Relaxed structures from a DFT study of Al on Hf's site next to a vacancy of O in HfO2 (Pca21)

They can include metastable forms and reference structures, such as a clean host or a free molecule. Learned potentials proposed many of the starting structures, and made any amorphous part.

A periodic cell (AlHf47O95, charge +1), relaxed in HSE06:
143
Lattice="-5.245 -10.0681 5.0615 -5.245 5.0341 -10.1229 5.245 -5.0341 -10.1229" pbc="T T T"
Hf -0.134 -1.165 -17.714
O -1.401 0.184 -16.499
O -1.441 -4.864 -16.441
O -0.719 -2.182 -15.919
O -3.637 -7.874 -15.811
Hf -2.495 -6.234 -15.176
Hf 0.151 -3.859 -15.181
Hf -2.449 -1.173 -15.196
Al -4.688 -9.112 -14.829
O -3.862 -5.244 -13.916
O -1.241 -4.849 -13.928
O -3.829 -0.192 -13.922
O -1.21 0.183 -13.942
O -1.917 -7.205 -13.39
O -4.545 -2.874 -13.386
O 0.704 -2.846 -13.393
O -1.922 -2.17 -13.376
O -4.521 -7.944 -13.34
Hf -0.168 -6.184 -12.66
Hf 2.461 -3.865 -12.68
Hf -0.178 -1.172 -12.654
Hf -2.8 1.176 -12.657
Hf -2.73 -8.859 -12.564
Hf -5.403 -6.241 -12.643
Hf -2.796 -3.859 -12.646
O 3.733 -4.931 -11.505
O -4.034 -5.229 -11.381
O 1.171 -5.178 -11.389
O -1.419 -4.833 -11.386
O -4.031 -0.192 -11.39
O -1.424 0.189 -11.393
O -4.026 -10.254 -11.332
O -1.394 -9.894 -11.35
O -5.967 -7.22 -10.852
O -0.729 -7.205 -10.88
O -3.332 -2.86 -10.85
O 2.035 -2.831 -10.867
O -3.318 2.164 -10.85
O -3.325 -7.878 -10.805
O -5.957 -2.182 -10.833
O -0.68 -2.169 -10.849
Hf 0.2 -8.838 -10.154
Hf -2.465 -11.258 -10.095
Hf -5.066 -8.884 -10.102
Hf -2.443 -6.184 -10.104
Hf 2.846 -6.163 -10.14
Hf -5.08 -3.869 -10.108
Hf 0.191 -3.846 -10.117
Hf -2.455 -1.178 -10.124
Hf -5.068 1.165 -10.122
O 4.258 -4.85 -9.009
O -1.203 -9.81 -8.854
O 1.493 -5.166 -8.858
O -1.162 -4.85 -8.858
O -3.839 -0.203 -8.857
O -6.458 0.189 -8.85
O -1.227 0.177 -8.856
O -3.816 -10.249 -8.809
O -3.821 -5.21 -8.845
O -6.457 -4.847 -8.847
O 0.772 -2.787 -8.367
O -1.861 -12.229 -8.286
O -4.514 -7.896 -8.283
O 0.735 -7.866 -8.339
O -7.139 -7.219 -8.318
O -1.914 -7.202 -8.304
O 3.354 -7.166 -8.3
O -4.549 -2.864 -8.306
O -7.214 -2.17 -8.271
O -1.904 -2.194 -8.326
O -4.52 2.184 -8.333
Hf -0.106 -11.138 -7.748
Hf -2.793 -8.884 -7.553
Hf 2.48 -8.846 -7.58
Hf -5.422 -6.192 -7.591
Hf -0.16 -6.213 -7.579
Hf -2.796 -3.851 -7.568
Hf 2.492 -3.831 -7.595
Hf -5.442 -1.19 -7.578
Hf -0.197 -1.174 -7.564
Hf -2.805 1.163 -7.59
Hf -8.124 -3.835 -7.486
O 1.177 -10.267 -6.345
O -4.081 -10.231 -6.284
O -1.394 -10.213 -6.297
O -4.042 -5.234 -6.312
O 1.212 -5.217 -6.326
O -1.415 -4.874 -6.321
O -6.693 -4.847 -6.304
O -4.065 -0.19 -6.326
O -1.423 0.183 -6.332
O -9.33 -5.208 -6.174
O 1.905 -7.903 -5.777
O -0.74 -7.297 -5.835
O -5.938 -7.193 -5.787
O -3.361 -2.851 -5.795
O 1.92 -2.843 -5.82
O -6.052 -2.229 -5.796
O -0.729 -2.2 -5.814
O -3.331 2.171 -5.78
O -3.302 -7.94 -5.742
Hf -2.455 -1.179 -5.052
Hf -2.636 -11.185 -4.95
Hf -5.119 -8.863 -5.035
Hf 0.165 -8.917 -5.032
Hf -7.678 -6.241 -5.036
Hf -2.455 -6.212 -5.046
Hf -5.078 -3.868 -5.039
Hf 0.18 -3.849 -5.046
O -1.251 -9.879 -3.789
O -3.808 -5.209 -3.789
O -6.411 -4.858 -3.766
O -1.191 -4.864 -3.802
O -3.85 -0.193 -3.804
O -1.211 0.186 -3.831
O -3.885 -10.21 -3.731
O -8.947 -5.227 -3.694
O -1.846 -12.269 -3.357
O -4.534 -2.847 -3.256
O 0.724 -2.839 -3.271
O -1.89 -2.187 -3.292
O -4.527 -7.874 -3.241
O -7.126 -7.241 -3.248
O -1.904 -7.204 -3.244
Hf -2.786 -8.857 -2.484
Hf -5.398 -6.204 -2.503
Hf -0.159 -6.209 -2.524
Hf -2.771 -3.84 -2.528
Hf -0.175 -1.137 -2.475
O -1.414 -9.896 -1.256
O -4.016 -5.204 -1.26
O -1.401 -4.857 -1.268
O -4.042 -10.256 -1.217
O -3.332 -7.881 -0.71
O -5.946 -7.195 -0.686
O -3.325 -2.819 -0.746
O -0.711 -2.216 -0.742
Hf -2.459 -11.227 0.037
Hf -5.085 -8.889 0.019
Hf -2.436 -6.208 0.004
O -3.828 -5.183 1.246
O -3.829 -10.228 1.348
O -4.56 -7.864 1.814

A periodic cell (AlHf47O95, net moment 1 μB), relaxed in HSE06:
143
Lattice="-5.245 -10.0681 5.0615 -5.245 5.0341 -10.1229 5.245 -5.0341 -10.1229" pbc="T T T"
Hf -0.161 -1.085 -17.835
O -1.389 0.206 -16.553
O -1.416 -4.84 -16.446
O -0.699 -2.15 -15.952
Hf -2.458 -6.197 -15.17
Hf 0.145 -3.835 -15.202
Hf -2.43 -1.166 -15.228
Al -4.916 -8.748 -15.053
O -1.216 0.192 -13.964
O -3.822 -5.209 -13.905
O -1.206 -4.834 -13.912
O -3.829 -0.197 -13.93
O -4.541 -7.892 -13.393
O -1.902 -7.197 -13.367
O -4.537 -2.859 -13.364
O 0.704 -2.862 -13.368
O -1.907 -2.168 -13.403
Hf -2.786 -8.885 -12.661
Hf 2.412 -3.842 -12.672
Hf -0.18 -1.159 -12.663
Hf -2.802 1.169 -12.674
Hf -5.392 -6.22 -12.639
Hf -0.171 -6.207 -12.65
Hf -2.787 -3.843 -12.645
O -4.027 -10.255 -11.422
O -1.404 -9.879 -11.376
O -4.024 -5.214 -11.376
O 1.228 -5.224 -11.388
O -1.403 -4.841 -11.382
O -4.036 -0.158 -11.386
O -1.419 0.191 -11.398
O -3.327 -7.888 -10.855
O -0.706 -2.168 -10.854
O -3.389 2.26 -10.922
O -5.942 -7.198 -10.83
O -0.701 -7.202 -10.835
O 1.932 -2.91 -10.837
O -3.332 -2.846 -10.845
O -5.955 -2.167 -10.823
Hf -2.447 -11.24 -10.121
Hf -5.06 -8.889 -10.14
Hf 0.164 -8.904 -10.102
Hf -2.451 -6.208 -10.112
Hf 2.754 -6.212 -10.13
Hf -5.089 -3.868 -10.104
Hf 0.156 -3.859 -10.121
Hf -2.456 -1.172 -10.113
Hf -5.088 1.193 -10.122
O 4.104 -4.779 -9.132
O -3.84 -10.255 -8.873
O 1.403 -5.208 -8.858
O -1.218 -4.844 -8.85
O -3.839 -0.159 -8.866
O -1.208 -9.893 -8.83
O -3.835 -5.222 -8.846
O -6.455 -4.853 -8.838
O -6.455 0.205 -8.85
O -1.212 0.191 -8.841
O -4.51 2.225 -8.356
O -1.931 -12.232 -8.306
O -4.534 -7.902 -8.313
O 0.716 -7.877 -8.314
O -7.158 -7.225 -8.326
O -1.916 -7.218 -8.313
O 3.334 -7.16 -8.319
O -4.538 -2.85 -8.315
O 0.698 -2.849 -8.327
O -7.187 -2.172 -8.279
O -1.922 -2.169 -8.311
Hf -2.788 -8.913 -7.582
Hf 2.454 -8.871 -7.587
Hf -5.439 -6.224 -7.578
Hf -0.177 -6.209 -7.585
Hf -2.806 -3.857 -7.583
Hf 2.452 -3.839 -7.625
Hf -5.433 -1.179 -7.587
Hf -0.17 -1.174 -7.577
Hf -2.802 1.169 -7.565
Hf -0.177 -11.29 -7.528
Hf -8.134 -3.836 -7.505
O -4.03 -10.274 -6.334
O 1.208 -10.246 -6.314
O -1.41 -9.937 -6.298
O -4.073 -5.207 -6.317
O 1.219 -5.221 -6.337
O -9.635 -4.955 -6.312
O -6.761 -4.899 -6.305
O -1.426 -4.855 -6.32
O -4.051 -0.176 -6.336
O -1.418 0.184 -6.279
O -0.694 -12.413 -5.773
O -3.325 -7.903 -5.786
O 1.916 -7.889 -5.779
O -5.956 -7.227 -5.764
O -0.712 -7.22 -5.789
O -3.339 -2.852 -5.782
O 1.921 -2.863 -5.801
O -5.961 -2.184 -5.787
O -0.71 -2.178 -5.783
O -3.33 2.169 -5.769
O -8.595 -2.837 -5.711
Hf -5.059 -8.911 -5.057
Hf 0.174 -3.866 -5.065
Hf -2.408 -11.309 -5.041
Hf 0.172 -8.892 -5.042
Hf -7.704 -6.236 -4.995
Hf -2.455 -6.218 -5.047
Hf -5.09 -3.855 -5.042
Hf -2.462 -1.193 -5.035
O -3.822 -10.271 -3.799
O -1.192 -9.897 -3.786
O -9.059 -5.163 -3.837
O -3.826 -5.224 -3.787
O -6.435 -4.854 -3.775
O -1.204 -4.862 -3.792
O -3.846 -0.184 -3.804
O -1.218 0.224 -3.669
O -4.529 -7.902 -3.259
O -1.908 -7.221 -3.253
O -4.533 -2.858 -3.258
O 0.706 -2.866 -3.277
O -1.913 -2.194 -3.273
O -1.919 -12.217 -3.215
O -7.153 -7.213 -3.24
Hf -2.788 -8.91 -2.528
Hf -5.395 -6.22 -2.512
Hf -0.17 -6.212 -2.514
Hf -2.791 -3.865 -2.52
Hf -0.159 -1.195 -2.5
O -4.035 -10.257 -1.25
O -1.409 -9.875 -1.252
O -4.034 -5.234 -1.252
O -1.414 -4.844 -1.253
O -3.339 -7.897 -0.733
O -5.959 -7.223 -0.726
O -3.34 -2.878 -0.724
O -0.746 -2.136 -0.729
Hf -2.449 -11.238 0.016
Hf -5.072 -8.894 0.024
Hf -2.468 -6.221 0.028
O -3.833 -10.268 1.303
O -3.826 -5.198 1.28
O -4.525 -7.846 1.748

A periodic cell (AlHf47O95, charge -1), relaxed in HSE06:
143
Lattice="-5.245 -10.0681 5.0615 -5.245 5.0341 -10.1229 5.245 -5.0341 -10.1229" pbc="T T T"
Hf -0.172 -1.098 -17.824
O -1.393 0.205 -16.536
O -1.415 -4.839 -16.446
O -0.697 -2.151 -15.929
Hf -2.461 -6.198 -15.174
Hf 0.163 -3.826 -15.175
Hf -2.433 -1.162 -15.217
Al -4.923 -8.759 -15.042
O -1.212 0.188 -13.959
O -3.823 -5.209 -13.904
O -1.207 -4.838 -13.911
O -3.829 -0.197 -13.924
O -4.539 -7.89 -13.389
O -1.911 -7.199 -13.365
O -4.542 -2.862 -13.364
O 0.693 -2.87 -13.36
O -1.921 -2.166 -13.393
Hf -0.175 -6.209 -12.651
Hf -0.168 -1.178 -12.667
Hf -2.816 1.181 -12.667
Hf -2.787 -8.89 -12.648
Hf -5.396 -6.223 -12.635
Hf 2.486 -3.93 -12.632
Hf -2.789 -3.846 -12.644
O -4.03 -10.256 -11.407
O -1.406 -9.885 -11.369
O -4.033 -5.214 -11.374
O 1.176 -5.213 -11.381
O -1.422 -4.845 -11.38
O -4.037 -0.168 -11.383
O -1.419 0.195 -11.401
O -0.708 -2.165 -10.854
O -3.364 2.233 -10.889
O -3.332 -7.887 -10.85
O -5.941 -7.198 -10.822
O -0.711 -7.21 -10.837
O 1.939 -2.916 -10.815
O -3.334 -2.847 -10.844
O -5.954 -2.168 -10.825
Hf 2.781 -6.153 -10.211
Hf -2.439 -11.255 -10.099
Hf -5.062 -8.895 -10.134
Hf 0.176 -8.898 -10.101
Hf -2.451 -6.21 -10.11
Hf -5.089 -3.865 -10.104
Hf 0.159 -3.854 -10.12
Hf -2.455 -1.166 -10.123
Hf -5.085 1.188 -10.117
O 4.112 -4.764 -9.088
O -3.83 -10.252 -8.867
O 1.41 -5.204 -8.864
O -1.214 -4.846 -8.85
O -3.832 -0.169 -8.858
O -1.212 0.193 -8.855
O -1.198 -9.898 -8.825
O -3.832 -5.22 -8.845
O -6.45 -4.853 -8.836
O -6.447 0.198 -8.85
O -1.92 -12.251 -8.291
O -4.532 -7.902 -8.308
O 0.714 -7.879 -8.309
O -7.16 -7.217 -8.315
O -1.913 -7.218 -8.311
O 3.349 -7.161 -8.307
O -4.539 -2.851 -8.313
O 0.704 -2.849 -8.321
O -7.178 -2.172 -8.282
O -1.918 -2.172 -8.323
O -4.51 2.214 -8.345
Hf -2.782 -8.914 -7.578
Hf 2.468 -8.851 -7.59
Hf -5.432 -6.225 -7.576
Hf -0.164 -6.201 -7.587
Hf -2.8 -3.855 -7.585
Hf 2.456 -3.852 -7.629
Hf -5.427 -1.173 -7.58
Hf -0.169 -1.171 -7.592
Hf -2.8 1.177 -7.572
Hf -0.176 -11.299 -7.523
Hf -8.118 -3.839 -7.514
O -4.031 -10.275 -6.336
O 1.208 -10.245 -6.312
O -1.41 -9.94 -6.295
O -4.061 -5.212 -6.318
O 1.216 -5.212 -6.33
O -9.538 -5.007 -6.275
O -6.733 -4.882 -6.306
O -1.425 -4.854 -6.322
O -4.045 -0.173 -6.328
O -1.409 0.185 -6.307
O -0.684 -12.407 -5.756
O -3.324 -7.904 -5.785
O 1.916 -7.886 -5.775
O -5.954 -7.215 -5.765
O -0.711 -7.224 -5.793
O -3.345 -2.85 -5.796
O 1.925 -2.864 -5.784
O -5.962 -2.182 -5.784
O -0.709 -2.179 -5.81
O -3.321 2.17 -5.771
O -8.599 -2.836 -5.717
Hf -5.065 -8.908 -5.067
Hf -2.45 -6.216 -5.052
Hf -2.453 -1.191 -5.051
Hf -2.41 -11.32 -5.04
Hf 0.172 -8.895 -5.046
Hf -7.722 -6.212 -5.014
Hf -5.088 -3.857 -5.046
Hf 0.173 -3.842 -5.04
O -3.824 -10.269 -3.806
O -1.191 -9.897 -3.783
O -9.059 -5.168 -3.813
O -3.827 -5.224 -3.79
O -6.441 -4.85 -3.777
O -1.203 -4.881 -3.796
O -3.833 -0.204 -3.795
O -1.21 0.224 -3.734
O -4.533 -7.904 -3.258
O -1.909 -7.227 -3.257
O -4.545 -2.864 -3.261
O -1.907 -2.232 -3.33
O -1.924 -12.213 -3.202
O -7.158 -7.205 -3.247
O 0.685 -2.868 -3.246
Hf -2.786 -8.912 -2.534
Hf -5.402 -6.219 -2.516
Hf -0.171 -6.213 -2.517
Hf -2.792 -3.854 -2.524
Hf -0.221 -1.135 -2.443
O -4.031 -10.262 -1.258
O -4.037 -5.233 -1.252
O -1.418 -4.849 -1.257
O -1.413 -9.875 -1.249
O -3.331 -7.894 -0.739
O -5.953 -7.224 -0.728
O -3.343 -2.857 -0.746
O -0.732 -2.163 -0.704
Hf -2.454 -11.237 0.022
Hf -5.062 -8.899 0.012
Hf -2.467 -6.216 0.026
O -3.828 -10.248 1.297
O -3.813 -5.192 1.278
O -4.519 -7.852 1.753

A periodic cell (AlHf47O95, charge +1), relaxed in DD-r2SCAN (21.2% exact exchange):
143
Lattice="-5.2256 -10.0338 5.043 -5.2256 5.0169 -10.086 5.2256 -5.0169 -10.086" pbc="T T T"
Hf -0.134 -1.162 -17.646
O -1.428 -4.844 -16.38
O -1.387 0.187 -16.433
O -0.71 -2.169 -15.847
O -3.627 -7.851 -15.744
Hf -2.487 -6.214 -15.12
Hf 0.149 -3.852 -15.123
Hf -2.441 -1.17 -15.138
Al -4.682 -9.081 -14.774
O -3.856 -5.234 -13.864
O -1.244 -4.83 -13.876
O -3.823 -0.199 -13.87
O -1.213 0.186 -13.888
O -4.512 -7.925 -13.28
O -1.918 -7.177 -13.328
O -4.535 -2.873 -13.325
O 0.694 -2.847 -13.329
O -1.922 -2.158 -13.313
Hf -5.382 -6.219 -12.593
Hf -0.168 -6.165 -12.611
Hf 2.453 -3.856 -12.631
Hf -2.786 -3.85 -12.599
Hf -0.177 -1.169 -12.605
Hf -2.789 1.167 -12.608
Hf -2.722 -8.835 -12.519
O 3.729 -4.907 -11.455
O -4.004 -10.227 -11.29
O -1.382 -9.856 -11.307
O -4.012 -5.218 -11.338
O 1.175 -5.169 -11.345
O -1.407 -4.813 -11.343
O -4.009 -0.199 -11.348
O -1.412 0.192 -11.349
O -3.308 -7.861 -10.754
O -5.938 -7.189 -10.796
O -0.721 -7.175 -10.825
O -3.315 -2.86 -10.797
O 2.03 -2.831 -10.814
O -5.929 -2.169 -10.78
O -0.673 -2.157 -10.796
O -3.301 2.148 -10.797
Hf -2.456 -11.219 -10.056
Hf -5.049 -8.859 -10.063
Hf 0.197 -8.813 -10.114
Hf -2.436 -6.165 -10.066
Hf 2.832 -6.143 -10.102
Hf -5.063 -3.859 -10.069
Hf 0.189 -3.838 -10.08
Hf -2.448 -1.175 -10.084
Hf -5.051 1.157 -10.084
O 4.227 -4.825 -8.967
O -3.809 -10.222 -8.776
O -1.205 -9.777 -8.818
O -3.817 -5.201 -8.811
O 1.475 -5.159 -8.825
O -6.445 -4.824 -8.809
O -1.168 -4.828 -8.824
O -3.833 -0.21 -8.823
O -6.442 0.192 -8.817
O -1.23 0.18 -8.822
O 0.726 -7.85 -8.295
O -7.12 -7.19 -8.273
O -1.914 -7.173 -8.261
O 3.333 -7.136 -8.256
O -4.538 -2.864 -8.262
O 0.764 -2.79 -8.324
O -1.904 -2.181 -8.282
O -4.51 2.167 -8.288
O -1.861 -12.185 -8.243
O -4.504 -7.878 -8.239
O -7.193 -2.157 -8.228
Hf -0.105 -11.107 -7.716
Hf 2.471 -8.821 -7.551
Hf -5.402 -6.171 -7.561
Hf -0.158 -6.19 -7.552
Hf 2.486 -3.828 -7.57
Hf -2.794 1.155 -7.56
Hf -2.782 -8.859 -7.522
Hf -8.092 -3.83 -7.462
Hf -2.785 -3.844 -7.54
Hf -5.421 -1.186 -7.549
Hf -0.195 -1.173 -7.535
O -4.06 -10.203 -6.261
O -1.381 -10.174 -6.268
O 1.181 -10.239 -6.322
O -4.019 -5.224 -6.288
O 1.217 -5.208 -6.303
O -1.402 -4.853 -6.296
O -6.663 -4.827 -6.277
O -4.042 -0.198 -6.3
O -1.41 0.186 -6.307
O -9.29 -5.196 -6.152
O -0.732 -7.266 -5.802
O -5.911 -7.162 -5.751
O -3.342 -2.852 -5.76
O 1.92 -2.845 -5.788
O -6.024 -2.217 -5.762
O -0.72 -2.187 -5.779
O -3.283 -7.923 -5.707
O 1.904 -7.887 -5.741
O -3.313 2.154 -5.744
Hf 0.162 -8.892 -5.013
Hf -5.101 -8.838 -5.016
Hf -7.653 -6.219 -5.015
Hf -2.446 -6.191 -5.027
Hf -5.061 -3.86 -5.019
Hf 0.179 -3.841 -5.027
Hf -2.447 -1.176 -5.031
Hf -2.626 -11.149 -4.931
O -1.254 -9.842 -3.772
O -3.803 -5.201 -3.774
O -1.195 -4.844 -3.787
O -3.842 -0.201 -3.788
O -1.214 0.189 -3.815
O -3.878 -10.184 -3.719
O -8.928 -5.215 -3.683
O -6.399 -4.837 -3.75
O -1.844 -12.223 -3.331
O -1.89 -2.174 -3.265
O -4.518 -7.858 -3.215
O -7.108 -7.21 -3.222
O -1.904 -7.174 -3.219
O -4.525 -2.847 -3.231
O 0.715 -2.839 -3.246
Hf -2.776 -8.832 -2.474
Hf -5.378 -6.183 -2.492
Hf -0.158 -6.188 -2.513
Hf -2.761 -3.832 -2.518
Hf -0.174 -1.135 -2.464
O -3.994 -5.194 -1.254
O -1.39 -4.837 -1.262
O -4.02 -10.23 -1.214
O -1.402 -9.86 -1.249
O -3.313 -7.864 -0.695
O -5.918 -7.165 -0.67
O -3.307 -2.819 -0.731
O -0.704 -2.203 -0.725
Hf -2.452 -11.191 0.038
Hf -5.067 -8.865 0.018
Hf -2.429 -6.187 0.005
O -3.82 -5.172 1.241
O -3.823 -10.202 1.342
O -4.548 -7.848 1.815

A periodic cell (AlHf47O95, net moment 1 μB), relaxed in DD-r2SCAN (21.2% exact exchange):
143
Lattice="-5.2256 -10.0338 5.043 -5.2256 5.0169 -10.086 5.2256 -5.0169 -10.086" pbc="T T T"
Hf -0.159 -1.083 -17.765
O -1.375 0.212 -16.49
O -1.402 -4.818 -16.386
O -0.69 -2.137 -15.88
Hf -2.422 -1.161 -15.171
Hf -2.449 -6.176 -15.115
Hf 0.147 -3.825 -15.144
Al -4.893 -8.721 -14.989
O -3.815 -5.197 -13.854
O -1.207 -4.813 -13.861
O -3.822 -0.203 -13.88
O -1.218 0.196 -13.911
O -4.529 -7.87 -13.331
O -1.901 -7.164 -13.304
O -4.526 -2.857 -13.303
O 0.698 -2.859 -13.306
O -1.905 -2.154 -13.341
Hf -2.773 -8.855 -12.611
Hf -5.372 -6.195 -12.591
Hf -0.169 -6.184 -12.603
Hf -2.775 -3.833 -12.598
Hf 2.408 -3.832 -12.619
Hf -0.176 -1.154 -12.615
Hf -2.789 1.162 -12.628
O -4.003 -10.227 -11.377
O -1.405 0.197 -11.356
O -1.391 -9.84 -11.334
O -4.002 -5.202 -11.334
O 1.226 -5.21 -11.346
O -1.391 -4.82 -11.34
O -4.012 -0.165 -11.344
O -3.371 2.245 -10.873
O -3.308 -7.869 -10.8
O -5.913 -7.166 -10.777
O -0.692 -7.171 -10.783
O 1.93 -2.907 -10.783
O -3.314 -2.844 -10.792
O -5.927 -2.152 -10.772
O -0.698 -2.153 -10.801
Hf -2.438 -11.201 -10.083
Hf -5.042 -8.861 -10.101
Hf 0.163 -8.876 -10.065
Hf -2.443 -6.185 -10.074
Hf 2.745 -6.189 -10.095
Hf -5.07 -3.856 -10.066
Hf 0.154 -3.848 -10.082
Hf -2.447 -1.166 -10.075
Hf -5.069 1.186 -10.085
O 4.082 -4.755 -9.095
O -3.832 -10.226 -8.838
O -1.21 -9.855 -8.798
O -3.829 -5.21 -8.813
O 1.391 -5.197 -8.827
O -6.441 -4.828 -8.803
O -1.221 -4.823 -8.818
O -3.832 -0.164 -8.832
O -6.439 0.21 -8.818
O -1.214 0.197 -8.808
O -1.928 -12.185 -8.264
O -4.523 -7.884 -8.269
O 0.708 -7.858 -8.271
O -7.137 -7.193 -8.284
O -1.914 -7.187 -8.27
O 3.316 -7.128 -8.275
O -4.527 -2.847 -8.272
O 0.69 -2.848 -8.282
O -1.919 -2.155 -8.269
O -4.5 2.21 -8.314
O -7.164 -2.157 -8.237
Hf -2.776 -8.885 -7.552
Hf 2.447 -8.843 -7.559
Hf -0.175 -6.187 -7.558
Hf -2.794 -3.846 -7.555
Hf 2.448 -3.831 -7.601
Hf -5.41 -1.171 -7.558
Hf -0.172 -11.251 -7.502
Hf -5.417 -6.201 -7.549
Hf -8.097 -3.826 -7.48
Hf -0.168 -1.169 -7.549
Hf -2.788 1.165 -7.537
O -4.005 -10.246 -6.309
O 1.212 -10.218 -6.29
O -1.395 -9.9 -6.274
O -4.046 -5.196 -6.294
O 1.224 -5.209 -6.316
O -9.574 -4.957 -6.278
O -6.722 -4.873 -6.281
O -1.411 -4.833 -6.298
O -4.027 -0.182 -6.31
O -1.405 0.188 -6.255
O -3.307 -7.884 -5.752
O -0.703 -7.189 -5.756
O 1.922 -2.862 -5.769
O -5.932 -2.169 -5.754
O -0.685 -12.374 -5.744
O 1.916 -7.87 -5.745
O -5.931 -7.193 -5.731
O -3.32 -2.85 -5.748
O -8.557 -2.838 -5.675
O -0.7 -2.163 -5.749
O -3.311 2.155 -5.737
Hf -2.4 -11.268 -5.022
Hf -5.042 -8.881 -5.038
Hf 0.172 -8.864 -5.024
Hf -7.685 -6.204 -4.984
Hf -2.446 -6.194 -5.03
Hf 0.174 -3.856 -5.048
Hf -5.072 -3.845 -5.025
Hf -2.452 -1.187 -5.015
O -3.815 -10.242 -3.785
O -1.195 -9.858 -3.772
O -3.82 -5.212 -3.774
O -9.033 -5.145 -3.819
O -6.421 -4.83 -3.762
O -1.207 -4.84 -3.779
O -3.835 -0.187 -3.788
O -1.215 0.225 -3.653
O 0.698 -2.864 -3.254
O -1.917 -12.169 -3.192
O -4.519 -7.883 -3.235
O -7.137 -7.178 -3.221
O -1.907 -7.189 -3.23
O -4.522 -2.855 -3.235
O -1.911 -2.181 -3.248
Hf -2.777 -8.882 -2.519
Hf -5.378 -6.197 -2.505
Hf -0.169 -6.188 -2.506
Hf -2.78 -3.855 -2.512
Hf -0.155 -1.193 -2.488
O -4.013 -10.228 -1.245
O -1.397 -9.837 -1.247
O -4.012 -5.222 -1.248
O -1.401 -4.823 -1.25
O -3.32 -7.878 -0.718
O -5.932 -7.193 -0.714
O -3.321 -2.875 -0.71
O -0.737 -2.124 -0.715
Hf -2.44 -11.199 0.016
Hf -5.053 -8.866 0.025
Hf -2.459 -6.198 0.027
O -3.824 -10.239 1.299
O -3.82 -5.188 1.276
O -4.51 -7.828 1.752
